Relaxed structures from a DFT study of these cases:
- an O vacancy with added F near the interface of amorphous SiO2 on amorphous InGaZnO4 (model 2)
- an O vacancy near the interface of amorphous SiO2 on amorphous InGaZnO4 (model 2)

They can include metastable forms and reference structures, such as a clean host or a free molecule. Learned potentials proposed many of the starting structures, and made any amorphous part.

A periodic cell (FGa20In20O149Si35Zn20, charge +1), relaxed in r2SCAN:
245
Lattice="11 0 0 0 11 0 0 0 26.7144" pbc="T T T"
In 8.412 5.814 0.104
In 10.992 9.037 0.062
Zn 9.026 1.166 0.237
O 6.99 1.471 0.163
O 3.523 9.053 0.159
O 7.248 3.974 0.543
Zn 10.729 3.524 0.61
O 6.708 6.925 0.745
O 6.789 9.501 0.906
Zn 5.894 0.193 0.982
O 9.741 10.547 0.99
Ga 2.542 10.521 1.106
Zn 2.659 7.564 1.241
O 9.72 7.801 1.278
Zn 2.356 2.548 1.722
O 3.95 6.238 1.691
O 4.224 0.059 1.791
O 9.549 2.418 1.8
O 1.434 9.178 1.815
O 1.025 4.079 2.011
O 9.082 5.332 2.104
O 1.618 0.849 2.158
In 8.482 9.229 2.254
Zn 10.563 0.722 2.443
Zn 10.701 6.567 2.353
In 7.89 3.444 2.579
In 5.713 6.662 2.586
O 1.477 6.836 2.95
O 3.513 3.317 2.99
In 2.824 5.241 3.179
O 6.6 2.002 3.352
O 7.46 7.645 3.453
Ga 4.556 10.261 3.453
O 8.934 10.812 3.535
O 6.746 5.071 3.639
Ga 1.623 8.594 3.635
O 3.529 8.753 3.704
In 0.044 3.599 3.772
Ga 8.484 5.992 3.835
O 6.355 10.189 3.756
Zn 4.818 2.389 4.013
Zn 1.913 0.829 4.248
O 0.157 1.636 4.259
Ga 7.36 0.664 4.407
O 9.141 4.077 4.404
O 4.426 6.251 4.421
O 10.051 6.758 4.431
O 3.85 0.625 4.48
O 0.911 10.013 4.62
Zn 10.081 0.095 5.144
O 1.526 4.636 5.076
Zn 6.872 8.685 5.104
Ga 5.726 5.143 5.319
Ga 3.71 7.712 5.45
O 1.787 7.779 5.549
O 8.616 1.338 5.638
O 4.573 3.634 5.606
O 5.016 9.013 5.964
Ga 2.759 3.606 6.11
In 0.252 6.33 6.092
O 6.644 6.74 6.124
O 8.286 9.576 6.102
O 6.154 0.968 6.224
O 2.363 1.788 6.286
In 9.016 3.238 6.392
O 7.041 4.235 6.401
In 4.283 0.076 6.495
Ga 1.081 9.475 6.46
O 10.965 10.958 6.934
O 3.963 6.68 7.044
O 9.553 5.307 7.122
Zn 6.117 2.698 7.224
Zn 7.829 0.388 7.266
Ga 7.735 5.801 7.309
O 2.676 9.889 7.266
Ga 0.877 1.473 7.398
O 10.863 3 7.403
O 10.864 8.314 7.45
Zn 5.56 7.752 7.477
Ga 9.052 8.848 7.561
O 2.787 4.097 7.877
O 8.017 2.271 8.119
O 1.062 6.1 8.182
Ga 2.956 5.92 8.347
O 8.226 7.405 8.358
O 4.412 0.617 8.578
Zn 10.954 4.519 8.594
Zn 3.319 2.486 8.842
O 8.36 10.131 8.779
O 5.393 3.074 8.976
O 5.413 8.73 9.049
O 1.643 1.426 9.08
O 7.166 5.265 9.058
Ga 0.642 7.798 9.221
In 3.541 9.709 9.158
O 2.552 7.766 9.586
Ga 8.584 2.706 9.787
O 4.098 5.72 9.838
Ga 8.699 6.175 9.803
Ga 5.623 4.659 9.879
O 0.444 9.538 10.048
Zn 9.825 10.598 9.994
O 9.482 4.387 10.132
O 9.938 1.522 10.171
In 7.053 8.979 10.246
O 10.353 6.999 10.278
In 5.287 1.347 10.38
Ga 0.674 2.013 10.498
O 3.691 2.628 10.826
O 1.062 3.814 10.851
O 3.469 10.586 11.048
O 7.341 2.155 11.092
Ga 3.632 7.099 11.13
O 7.869 7.145 11.157
O 6.086 10.628 11.303
O 8.731 9.755 11.523
Ga 2.776 3.929 11.636
O 5.897 4.765 11.725
In 1.546 10.103 11.715
Zn 10.649 4.782 11.812
O 5.249 7.873 11.841
O 0.869 1.081 12.058
In 9.659 7.952 12.22
O 2.941 5.702 12.257
O 2.686 8.292 12.339
In 7.638 0.402 12.422
Zn 6.84 3.384 12.621
In 6.618 6.465 12.708
In 4.404 9.673 12.722
O 10.744 6.294 12.925
Zn 1.446 7.054 13.21
O 0.282 9.069 13.299
O 2.703 3.383 13.406
O 6.193 1.84 13.5
O 8.092 4.626 13.582
O 10.457 3.396 13.661
O 8.122 7.558 13.778
O 2.368 10.605 13.798
In 1.132 1.992 13.857
O 8.879 0.704 13.952
O 5.589 10.473 14.196
In 3.469 5.075 14.269
O 5.295 6.212 14.407
Si 9.176 3.864 14.471
Si 1.109 9.87 14.478
Si 5.611 0.989 14.759
O 0.127 0.058 15.028
O 2.171 6.488 15.113
O 4.159 1.527 15.25
Si 9.498 10.928 15.191
Si 8.162 8.054 15.308
O 9.021 9.4 15.348
O 8.462 3.002 15.602
O 4.045 8.226 15.616
O 1.667 2.506 15.719
Si 5.313 7.224 15.709
O 1.46 8.918 15.727
O 6.627 8.126 15.821
F 9.989 4.927 15.868
O 6.593 1.175 16.054
Si 2.537 7.772 16.058
Si 3.185 2.425 16.156
O 3.915 3.986 16.164
O 8.874 7.057 16.361
O 9.141 0.659 16.584
Si 7.991 1.779 16.577
O 5.127 6.217 16.963
Si 9.407 5.829 17.192
Si 4.673 4.745 17.442
O 2.553 7.544 17.642
O 3.175 1.97 17.689
O 5.944 3.894 17.884
O 8.308 4.946 17.91
O 7.94 2.339 18.086
O 10.568 6.223 18.202
O 0.753 0.805 18.416
Si 7.398 3.767 18.576
O 3.646 4.841 18.655
Si 2.023 1.79 18.805
Si 2.605 7.946 19.212
O 1.402 3.211 19.269
O 9.876 9.785 19.272
O 3.019 9.481 19.472
Si 10.864 0.067 19.574
Si 10.888 6.583 19.785
O 1.16 7.559 19.807
O 2.895 1.106 19.987
O 3.677 7.057 20.008
O 7.392 3.868 20.172
Si 3.816 5.465 20.154
O 9.936 1.155 20.358
O 0.144 5.165 20.527
O 9.704 7.451 20.472
Si 2.571 10.626 20.544
Si 9.298 9.019 20.632
O 0.974 10.514 20.629
Si 1.28 4.002 20.68
O 5.283 5.244 20.709
O 2.673 4.758 21.039
O 7.706 9.074 20.979
Si 6.495 4.458 21.402
Si 9.397 0.62 21.805
O 1.005 2.876 21.8
O 7.774 0.566 21.892
O 9.835 10.011 21.851
O 3.197 10.507 21.996
Si 7.241 10.042 22.233
O 5.853 3.258 22.261
O 7.34 5.489 22.273
O 5.651 9.899 22.323
O 10.04 1.551 22.95
Si 4.404 10.627 23.041
Si 0.469 2.283 23.2
O 4.884 1.118 23.414
O 9.622 5.014 23.408
O 8.802 7.432 23.368
Si 8.262 5.903 23.537
Si 5.305 2.65 23.637
O 7.849 9.768 23.718
O 1.387 1.23 24.039
O 3.948 3.383 24.197
O 0.478 3.503 24.24
O 0.94 6.029 24.284
Si 8.868 8.691 24.389
O 3.884 9.928 24.389
Si 10.778 4.917 24.509
O 6.464 2.853 24.762
O 3.215 7.361 24.811
O 10.312 9.185 24.837
O 7.563 5.659 24.941
Si 2.053 6.391 25.402
Si 3.998 8.669 25.383
O 5.58 8.335 25.451
Si 1.21 1.276 25.666
Si 3.462 3.542 25.731
O 8.158 8.211 25.795
O 2.746 4.974 25.928
O 10.236 4.928 26.058
O 10.789 1.842 26.201
O 2.385 2.373 26.265
O 1.536 10.814 26.267
Si 6.374 2.933 26.384
Si 6.733 8.27 26.549
O 1.296 7.163 26.604
O 4.765 3.199 26.681

A periodic cell (FGa20In20O149Si35Zn20, charge -1), relaxed in r2SCAN:
245
Lattice="11 0 0 0 11 0 0 0 26.7144" pbc="T T T"
O 6.986 1.481 0.142
In 8.376 5.837 0.114
In 0 9.033 0.099
Zn 9.016 1.162 0.233
O 3.516 9.071 0.174
O 7.227 3.986 0.537
Zn 10.691 3.545 0.625
O 6.661 6.953 0.749
O 6.793 9.544 0.938
O 9.739 10.548 0.988
Zn 5.954 0.277 1.15
Ga 2.543 10.538 1.121
Zn 2.667 7.578 1.271
O 9.72 7.8 1.302
Zn 2.326 2.554 1.736
O 3.938 6.227 1.681
O 4.223 0.063 1.813
O 9.516 2.412 1.781
O 1.433 9.191 1.824
O 0.997 4.075 2.02
O 9.053 5.328 2.094
O 1.606 0.853 2.164
In 8.482 9.219 2.278
Zn 10.543 0.73 2.45
Zn 10.681 6.545 2.377
In 7.864 3.43 2.577
In 5.69 6.655 2.599
O 3.538 3.327 2.936
O 1.469 6.833 2.932
In 2.812 5.232 3.18
O 6.566 1.936 3.275
O 7.45 7.625 3.451
Ga 4.54 10.235 3.465
O 8.914 10.815 3.53
O 6.718 5.045 3.625
Ga 1.606 8.58 3.645
O 3.517 8.726 3.688
O 6.344 10.17 3.743
In 0.034 3.605 3.803
Ga 8.461 5.969 3.842
Zn 4.793 2.364 3.994
O 0.129 1.628 4.241
Zn 1.893 0.824 4.273
Ga 7.33 0.655 4.425
O 9.107 4.062 4.39
O 4.409 6.235 4.41
O 10.042 6.73 4.418
O 3.84 0.604 4.484
O 0.892 10.006 4.613
Zn 10.057 0.078 5.144
O 1.53 4.631 5.059
Zn 6.868 8.663 5.105
Ga 5.702 5.115 5.314
Ga 3.696 7.693 5.449
O 1.776 7.765 5.532
O 8.611 1.344 5.623
O 4.55 3.608 5.573
O 5.013 8.99 5.946
Ga 2.746 3.594 6.106
In 0.225 6.316 6.109
O 6.631 6.71 6.092
O 8.296 9.56 6.076
O 6.164 0.942 6.189
O 2.33 1.779 6.238
In 9.02 3.238 6.404
O 7.016 4.202 6.384
In 4.292 0.045 6.493
Ga 1.063 9.464 6.455
O 10.952 10.95 6.924
O 3.968 6.648 7.018
O 9.528 5.295 7.107
Zn 6.129 2.66 7.234
O 2.67 9.859 7.24
Zn 7.849 0.372 7.268
Ga 7.712 5.773 7.293
Ga 0.87 1.462 7.382
O 10.879 3.004 7.393
O 10.847 8.294 7.418
Zn 5.563 7.721 7.472
Ga 9.029 8.816 7.555
O 2.782 4.082 7.869
O 8.024 2.249 8.099
O 1.062 6.08 8.161
Ga 2.956 5.919 8.34
O 8.162 7.388 8.331
O 4.422 0.578 8.554
Zn 0.039 4.466 8.663
Zn 3.338 2.473 8.832
O 8.361 10.108 8.762
O 1.674 1.388 9.039
O 5.379 3.026 8.967
O 7.166 5.216 9.036
O 5.403 8.705 9.036
In 3.525 9.681 9.145
Ga 0.655 7.789 9.197
O 2.566 7.722 9.547
Ga 8.599 2.667 9.773
O 4.127 5.706 9.794
Ga 8.7 6.136 9.771
Ga 5.625 4.612 9.87
O 0.512 9.542 10.003
Zn 9.845 10.541 9.976
O 9.963 1.478 10.116
O 9.485 4.352 10.097
O 10.304 7.046 10.181
In 7.041 8.902 10.26
In 5.246 1.277 10.407
Ga 0.7 1.959 10.463
O 1.069 3.788 10.731
O 3.67 2.594 10.818
O 7.344 2.094 11.044
O 3.511 10.578 11.032
Ga 3.692 7.064 11.109
O 7.878 7.078 11.147
O 6.101 10.563 11.309
O 8.757 9.701 11.486
Ga 2.755 3.914 11.602
O 5.843 4.712 11.706
In 1.586 10.072 11.711
Zn 10.61 4.638 11.812
O 5.309 7.821 11.836
O 0.904 1.046 12.026
O 2.967 5.678 12.214
In 9.672 7.897 12.199
O 2.737 8.265 12.289
In 7.67 0.367 12.373
Zn 6.831 3.324 12.572
In 6.685 6.363 12.729
In 4.445 9.627 12.718
O 10.823 6.256 12.751
Zn 1.469 7.043 13.173
O 0.326 9.005 13.296
O 6.14 1.775 13.416
O 10.311 3.271 13.361
O 2.603 3.398 13.376
O 8.051 4.615 13.393
In 1.006 2.026 13.815
O 8.198 7.503 13.79
O 2.408 10.539 13.769
O 8.894 0.626 13.903
In 3.46 5.062 14.232
O 5.568 10.438 14.235
Si 9.208 3.98 14.345
O 5.29 6.181 14.389
Si 1.141 9.842 14.464
Si 5.608 0.974 14.732
O 0.14 0.03 14.981
O 2.191 6.5 15.082
O 4.16 1.522 15.245
F 10.013 5.026 15.204
Si 9.506 10.893 15.166
Si 8.229 7.984 15.333
O 8.486 3.029 15.435
O 9.04 9.373 15.374
O 1.633 2.454 15.674
Si 5.343 7.18 15.698
O 4.076 8.19 15.658
O 1.498 8.931 15.742
O 6.662 8.07 15.785
O 6.624 1.231 15.985
Si 3.149 2.408 16.117
O 3.872 3.974 16.143
Si 2.55 7.758 16.058
O 8.932 7.007 16.396
O 9.161 0.703 16.515
Si 8.039 1.861 16.458
O 5.167 6.157 16.945
Si 4.664 4.701 17.421
O 2.53 7.535 17.65
O 3.122 1.995 17.667
O 5.88 3.796 17.904
O 7.997 2.409 17.977
O 8.18 5.034 17.971
Si 8.762 6.565 17.964
O 0.727 0.861 18.474
Si 7.376 3.774 18.55
O 3.643 4.863 18.639
O 10.291 6.452 18.558
Si 2.013 1.841 18.823
Si 2.635 7.962 19.207
O 1.426 3.261 19.326
O 3.015 9.515 19.444
O 9.894 9.82 19.415
Si 10.863 0.128 19.65
O 1.248 7.575 19.908
O 2.917 1.138 19.976
Si 10.917 6.684 20.024
O 3.761 7.098 19.964
Si 3.874 5.503 20.118
O 7.361 3.746 20.169
O 9.931 1.229 20.418
Si 2.593 10.657 20.528
Si 1.349 4.061 20.735
O 0.221 5.227 20.688
O 5.35 5.276 20.656
O 0.998 10.581 20.683
Si 9.374 9.108 20.824
O 9.914 7.594 20.917
O 2.761 4.804 21.051
O 7.773 9.147 21.122
Si 6.507 4.426 21.371
Si 9.391 0.748 21.88
O 1.101 2.92 21.854
O 7.77 0.655 22
O 9.873 10.168 21.998
O 3.252 10.504 21.963
O 5.788 3.284 22.255
O 7.377 5.428 22.261
Si 7.275 10.118 22.35
O 5.69 9.932 22.425
O 10.025 1.726 22.989
Si 4.399 10.648 23.064
Si 0.498 2.365 23.236
O 4.835 1.149 23.436
O 9.644 5.081 23.436
O 8.686 7.461 23.411
Si 8.239 5.902 23.548
Si 5.269 2.68 23.639
O 7.885 9.848 23.834
O 1.371 1.262 24.055
O 3.92 3.417 24.207
O 0.524 3.576 24.283
O 0.954 6.087 24.302
Si 8.854 8.692 24.45
O 3.833 9.946 24.391
Si 10.793 4.979 24.54
O 6.444 2.872 24.749
O 3.249 7.371 24.836
O 7.536 5.63 24.945
O 10.328 9.109 24.868
Si 2.071 6.419 25.424
Si 3.997 8.703 25.401
O 5.59 8.416 25.459
Si 1.199 1.293 25.684
Si 3.448 3.558 25.747
O 2.74 4.993 25.948
O 8.148 8.207 25.852
O 10.231 4.977 26.079
O 10.774 1.863 26.198
O 2.372 2.39 26.276
O 1.533 10.833 26.277
Si 6.365 2.942 26.374
O 1.314 7.188 26.621
Si 6.714 8.317 26.587
O 4.757 3.203 26.676

A periodic cell (FGa20In20O149Si35Zn20, net moment 1 μB), relaxed in r2SCAN:
245
Lattice="11 0 0 0 11 0 0 0 26.7144" pbc="T T T"
O 6.979 1.47 0.149
In 8.368 5.805 0.097
In 10.997 9.038 0.105
Zn 9.015 1.173 0.238
O 3.529 9.072 0.177
O 7.233 3.967 0.543
Zn 10.703 3.547 0.621
O 6.662 6.92 0.749
O 6.785 9.508 0.93
Zn 5.906 0.213 1.026
O 9.732 10.559 0.994
Ga 2.542 10.537 1.122
Zn 2.67 7.58 1.265
O 9.729 7.827 1.332
Zn 2.337 2.556 1.728
O 3.939 6.23 1.688
O 4.224 0.071 1.806
O 9.53 2.423 1.797
O 1.441 9.191 1.829
O 1.005 4.085 2.02
O 9.057 5.336 2.092
O 1.611 0.857 2.17
In 8.475 9.235 2.28
Zn 10.688 6.553 2.37
Zn 10.55 0.731 2.45
In 7.873 3.437 2.585
In 5.694 6.654 2.6
O 1.471 6.837 2.944
O 3.514 3.322 2.971
In 2.809 5.237 3.18
O 6.582 1.981 3.334
O 7.447 7.634 3.453
Ga 4.554 10.249 3.458
O 8.921 10.823 3.538
O 6.729 5.056 3.631
Ga 1.616 8.586 3.644
O 3.527 8.74 3.697
In 0.034 3.599 3.786
Ga 8.467 5.983 3.834
O 6.354 10.179 3.751
Zn 4.799 2.377 4.005
Zn 1.903 0.829 4.267
O 0.139 1.632 4.253
Ga 7.34 0.665 4.429
O 9.123 4.07 4.395
O 4.413 6.239 4.411
O 10.043 6.738 4.425
O 3.849 0.61 4.485
O 0.902 10.009 4.616
Zn 10.066 0.082 5.146
O 1.518 4.633 5.065
Zn 6.87 8.672 5.106
Ga 5.708 5.122 5.315
Ga 3.703 7.7 5.448
O 1.78 7.767 5.537
O 8.619 1.342 5.637
O 4.551 3.622 5.587
O 5.019 8.993 5.956
Ga 2.744 3.602 6.106
In 0.228 6.32 6.105
O 6.635 6.713 6.096
O 8.296 9.562 6.085
O 6.168 0.943 6.203
O 2.341 1.785 6.246
In 9.024 3.238 6.401
O 7.025 4.205 6.382
In 4.296 0.047 6.491
Ga 1.069 9.466 6.454
O 10.959 10.951 6.926
O 3.969 6.653 7.017
O 9.536 5.296 7.106
Zn 6.134 2.666 7.229
O 2.676 9.864 7.241
Zn 7.854 0.373 7.274
Ga 7.72 5.774 7.29
Ga 0.875 1.464 7.38
O 10.88 3.002 7.393
O 10.849 8.299 7.419
Zn 5.568 7.72 7.473
Ga 9.031 8.819 7.559
O 2.775 4.09 7.87
O 8.025 2.252 8.103
O 1.059 6.083 8.153
Ga 2.954 5.928 8.335
O 8.169 7.386 8.33
O 4.427 0.576 8.556
Zn 0.036 4.469 8.654
Zn 3.333 2.479 8.829
O 8.358 10.104 8.77
O 1.675 1.39 9.039
O 5.375 3.032 8.958
O 7.167 5.218 9.032
O 5.404 8.695 9.041
In 3.533 9.679 9.143
Ga 0.65 7.791 9.194
O 2.561 7.727 9.538
Ga 8.599 2.666 9.776
O 4.128 5.715 9.788
Ga 8.699 6.136 9.77
Ga 5.623 4.618 9.861
O 0.493 9.539 10.01
Zn 9.831 10.546 9.992
O 9.964 1.48 10.123
O 9.486 4.352 10.091
O 10.305 7.04 10.179
In 7.035 8.904 10.267
In 5.254 1.287 10.395
Ga 0.702 1.958 10.464
O 1.074 3.786 10.729
O 3.677 2.593 10.813
O 7.336 2.09 11.039
O 3.503 10.566 11.028
Ga 3.694 7.06 11.109
O 7.876 7.079 11.144
O 6.09 10.571 11.296
O 8.737 9.698 11.495
Ga 2.758 3.906 11.603
O 5.841 4.715 11.695
In 1.581 10.068 11.705
Zn 10.616 4.645 11.801
O 5.309 7.827 11.838
O 0.914 1.046 12.026
O 2.975 5.669 12.213
In 9.67 7.898 12.197
O 2.732 8.254 12.277
In 7.637 0.359 12.395
Zn 6.829 3.327 12.563
O 10.821 6.26 12.747
In 6.683 6.362 12.724
In 4.426 9.627 12.726
Zn 1.471 7.035 13.172
O 0.324 9.005 13.282
O 6.131 1.788 13.414
O 10.318 3.291 13.354
O 2.606 3.39 13.373
O 8.052 4.623 13.365
In 0.996 2.033 13.813
O 8.194 7.5 13.788
O 2.424 10.511 13.76
O 8.919 0.645 13.87
In 3.458 5.051 14.235
O 5.594 10.445 14.207
Si 9.204 3.994 14.327
O 5.289 6.173 14.379
Si 1.144 9.833 14.454
Si 5.609 0.978 14.729
O 0.15 0.03 14.961
O 2.191 6.493 15.075
Si 9.513 10.909 15.143
O 4.156 1.504 15.246
F 9.986 5.051 15.195
Si 8.224 7.999 15.324
O 9.022 9.394 15.344
O 8.476 3.042 15.409
O 4.074 8.185 15.642
O 1.63 2.447 15.668
Si 5.337 7.171 15.691
O 1.489 8.918 15.73
O 6.659 8.059 15.785
O 6.631 1.234 15.975
Si 3.144 2.395 16.117
O 3.87 3.962 16.134
Si 2.549 7.753 16.053
Si 8.045 1.875 16.442
O 8.946 7.051 16.404
O 9.172 0.722 16.488
O 5.159 6.147 16.935
Si 4.657 4.691 17.416
O 2.531 7.534 17.643
O 3.115 1.988 17.666
O 5.875 3.784 17.893
Si 8.807 6.544 17.939
O 8.017 2.435 17.955
O 8.132 5.071 17.974
O 0.723 0.853 18.478
Si 7.366 3.777 18.546
O 3.637 4.854 18.632
O 10.304 6.43 18.561
Si 2.01 1.831 18.827
Si 2.64 7.958 19.204
O 1.425 3.253 19.33
O 3.019 9.509 19.443
O 9.891 9.81 19.422
Si 10.863 0.118 19.656
O 1.251 7.568 19.903
O 2.916 1.129 19.978
Si 10.927 6.673 20.033
O 3.765 7.089 19.955
Si 3.875 5.494 20.112
O 7.363 3.739 20.161
O 9.932 1.216 20.429
Si 2.594 10.647 20.53
O 5.356 5.266 20.639
Si 1.355 4.05 20.74
O 0.227 5.218 20.695
O 0.999 10.566 20.683
Si 9.38 9.102 20.837
O 9.907 7.581 20.906
O 2.767 4.796 21.051
O 7.778 9.136 21.13
Si 6.51 4.421 21.366
Si 9.397 0.737 21.894
O 1.108 2.912 21.86
O 7.777 0.642 22.018
O 9.88 10.155 22.012
O 3.249 10.492 21.967
O 7.386 5.43 22.242
O 5.793 3.288 22.259
O 5.691 9.926 22.426
Si 7.276 10.105 22.358
O 10.033 1.716 22.999
Si 4.4 10.644 23.063
Si 0.505 2.358 23.242
O 4.832 1.149 23.428
O 9.642 5.055 23.435
O 8.709 7.443 23.414
Si 8.242 5.888 23.538
Si 5.268 2.677 23.638
O 7.877 9.821 23.845
O 1.378 1.257 24.064
O 3.92 3.414 24.212
O 0.533 3.57 24.291
O 0.944 6.087 24.307
O 3.848 9.949 24.401
Si 10.792 4.969 24.538
Si 8.86 8.675 24.453
O 6.438 2.859 24.756
O 3.236 7.374 24.839
O 7.527 5.611 24.93
O 10.325 9.112 24.88
Si 2.062 6.418 25.427
Si 3.999 8.697 25.399
O 5.589 8.387 25.457
Si 1.2 1.292 25.69
Si 3.446 3.56 25.749
O 8.156 8.169 25.855
O 2.736 4.994 25.953
O 10.229 4.971 26.079
O 10.777 1.864 26.209
O 2.373 2.389 26.287
O 1.529 10.831 26.285
Si 6.358 2.932 26.378
O 1.308 7.185 26.63
Si 6.717 8.278 26.579
O 4.754 3.205 26.686

A periodic cell (FGa20In20O149Si35Zn20, charge -2, net moment 1 μB), relaxed in r2SCAN:
245
Lattice="11 0 0 0 11 0 0 0 26.7144" pbc="T T T"
O 6.986 1.503 0.144
In 8.376 5.893 0.135
In 0.009 9.035 0.082
Zn 8.996 1.149 0.223
O 3.491 9.067 0.16
O 7.201 4.027 0.537
Zn 10.671 3.548 0.625
O 6.657 7.026 0.749
O 6.816 9.629 0.954
O 9.752 10.541 0.975
Ga 2.557 10.542 1.117
Zn 2.661 7.58 1.278
O 9.712 7.769 1.253
Zn 6.075 0.416 1.442
O 3.936 6.226 1.672
O 4.237 0.045 1.812
O 9.493 2.402 1.757
Zn 2.31 2.554 1.753
O 1.429 9.195 1.816
O 0.984 4.067 2.013
O 9.046 5.324 2.091
O 1.604 0.848 2.153
In 8.498 9.2 2.269
Zn 10.539 0.737 2.436
Zn 10.673 6.536 2.376
In 7.855 3.429 2.56
In 5.687 6.659 2.595
O 3.565 3.33 2.904
O 1.464 6.831 2.917
O 6.547 1.846 3.16
In 2.816 5.23 3.176
O 7.457 7.615 3.446
Ga 4.518 10.208 3.459
O 8.906 10.81 3.515
O 6.707 5.03 3.614
Ga 1.595 8.574 3.641
O 3.507 8.699 3.676
O 6.33 10.161 3.731
In 0.038 3.621 3.824
Ga 8.46 5.959 3.848
Zn 4.783 2.338 3.975
O 0.122 1.629 4.218
Zn 1.887 0.819 4.267
Ga 7.328 0.633 4.426
O 9.086 4.061 4.381
O 4.409 6.225 4.415
O 10.044 6.729 4.41
O 3.837 0.59 4.478
O 0.887 10.006 4.608
Zn 10.058 0.084 5.128
O 1.559 4.636 5.05
Zn 6.869 8.649 5.097
Ga 5.707 5.11 5.309
Ga 3.693 7.681 5.45
O 1.779 7.767 5.526
O 8.612 1.362 5.598
O 4.573 3.58 5.557
O 5.009 8.985 5.933
Ga 2.765 3.584 6.086
In 0.235 6.312 6.109
O 6.636 6.722 6.093
O 8.298 9.563 6.053
O 6.171 0.943 6.162
O 2.321 1.776 6.205
In 9.024 3.258 6.401
O 7.013 4.216 6.396
In 4.299 0.037 6.488
Ga 1.069 9.469 6.451
O 10.949 10.958 6.917
O 3.976 6.647 7.032
O 9.523 5.318 7.136
Zn 6.123 2.662 7.23
O 2.675 9.856 7.241
Zn 7.865 0.391 7.251
Ga 7.704 5.791 7.306
Ga 0.87 1.476 7.359
O 10.886 3.025 7.389
O 10.863 8.294 7.419
Zn 5.557 7.739 7.473
Ga 9.051 8.822 7.524
O 2.81 4.062 7.852
O 8.025 2.264 8.081
O 1.095 6.09 8.18
Ga 2.98 5.884 8.344
O 8.159 7.428 8.356
O 4.436 0.584 8.551
Zn 0.059 4.48 8.677
O 8.412 10.135 8.728
Zn 3.37 2.457 8.82
O 1.687 1.394 9.008
O 5.412 3.014 8.987
O 5.414 8.726 9.04
O 7.167 5.243 9.053
Ga 0.694 7.795 9.202
In 3.524 9.699 9.154
O 2.607 7.731 9.596
Ga 8.61 2.692 9.748
O 4.104 5.653 9.833
Ga 8.728 6.141 9.773
Ga 5.639 4.603 9.885
Zn 9.946 10.547 9.898
O 0.61 9.557 9.992
O 9.969 1.491 10.064
O 9.493 4.365 10.116
O 10.327 7.071 10.179
In 7.13 8.904 10.17
In 5.244 1.262 10.44
Ga 0.705 1.991 10.413
O 1.073 3.818 10.705
O 3.661 2.6 10.812
O 7.387 2.114 11.049
Ga 3.685 7.082 11.117
O 3.575 10.619 11.057
O 7.909 7.083 11.157
O 6.195 10.533 11.298
O 8.863 9.711 11.426
Ga 2.769 3.961 11.56
O 5.863 4.691 11.73
In 1.637 10.111 11.745
O 5.325 7.76 11.822
Zn 10.625 4.612 11.851
O 0.857 1.05 11.953
O 2.932 5.727 12.221
In 9.702 7.899 12.184
In 7.82 0.393 12.262
O 2.789 8.346 12.37
Zn 6.835 3.296 12.607
In 4.608 9.606 12.633
In 6.709 6.34 12.722
O 10.842 6.256 12.765
Zn 1.472 7.098 13.187
O 10.322 3.163 13.342
O 2.623 3.424 13.337
O 0.328 9.014 13.33
O 6.125 1.715 13.368
O 8.068 4.547 13.478
In 1.133 1.941 13.773
O 8.201 7.502 13.786
O 2.2 10.797 13.831
O 8.622 0.35 14.066
In 3.445 5.089 14.217
O 5.431 10.421 14.309
Si 9.256 3.869 14.364
O 5.293 6.19 14.4
Si 1.05 9.91 14.511
Si 5.563 0.974 14.702
O 10.991 0.003 15.091
O 2.188 6.534 15.094
O 4.127 1.591 15.191
F 10.108 4.889 15.217
Si 8.23 7.88 15.349
Si 9.393 10.747 15.299
O 8.575 2.902 15.475
O 9.138 9.182 15.57
O 1.616 2.515 15.651
Si 5.348 7.18 15.711
O 4.093 8.195 15.707
O 1.541 8.993 15.743
O 6.675 8.061 15.804
O 6.531 1.285 15.988
Si 3.131 2.452 16.095
Si 2.556 7.792 16.061
O 3.865 4.012 16.152
O 8.829 6.764 16.348
Si 7.98 1.792 16.487
O 8.988 0.541 16.64
O 5.2 6.163 16.972
Si 4.663 4.716 17.428
O 3.109 2.016 17.643
O 2.503 7.553 17.657
O 5.872 3.808 17.927
Si 8.8 6.452 17.932
O 7.94 2.356 18.006
O 8.224 4.958 18.134
O 0.714 0.883 18.452
O 10.317 6.487 18.525
Si 7.342 3.708 18.611
O 3.639 4.881 18.646
Si 2.002 1.863 18.796
Si 2.631 7.982 19.207
O 1.416 3.28 19.314
O 3.017 9.533 19.442
O 9.89 9.831 19.396
Si 10.854 0.145 19.627
O 2.908 1.161 19.949
O 1.245 7.601 19.923
Si 10.918 6.705 20.011
O 3.756 7.115 19.967
Si 3.869 5.519 20.123
O 7.3 3.665 20.225
O 9.921 1.245 20.394
Si 2.588 10.685 20.512
Si 1.338 4.074 20.727
O 0.209 5.243 20.663
O 5.345 5.289 20.667
O 0.992 10.603 20.658
Si 9.366 9.13 20.808
O 9.883 7.604 20.879
O 2.746 4.824 21.049
O 7.764 9.17 21.096
Si 6.471 4.409 21.405
O 1.085 2.935 21.843
Si 9.38 0.767 21.858
O 3.25 10.551 21.945
O 7.759 0.673 21.965
O 9.87 10.188 21.975
O 5.717 3.288 22.275
O 7.364 5.403 22.28
Si 7.263 10.139 22.33
O 5.68 9.944 22.408
O 10.012 1.743 22.966
Si 4.387 10.649 23.065
Si 0.486 2.377 23.232
O 9.65 5.132 23.429
O 8.635 7.491 23.391
O 4.837 1.137 23.473
Si 8.229 5.922 23.556
Si 5.24 2.677 23.672
O 7.893 9.886 23.805
O 1.356 1.272 24.045
O 3.885 3.405 24.222
O 0.502 3.591 24.269
O 0.971 6.089 24.295
Si 8.839 8.716 24.438
O 3.789 9.913 24.352
Si 10.791 5.002 24.543
O 6.428 2.898 24.754
O 3.284 7.347 24.842
O 10.327 9.098 24.839
O 7.544 5.658 24.96
Si 2.084 6.418 25.426
Si 3.995 8.706 25.4
O 5.595 8.489 25.464
Si 1.185 1.293 25.681
Si 3.43 3.552 25.769
O 8.131 8.272 25.843
O 2.728 4.989 25.96
O 10.225 4.993 26.074
O 10.756 1.863 26.176
O 2.352 2.387 26.275
O 1.53 10.835 26.265
Si 6.36 2.955 26.386
O 1.318 7.199 26.604
Si 6.711 8.407 26.608
O 4.746 3.202 26.681
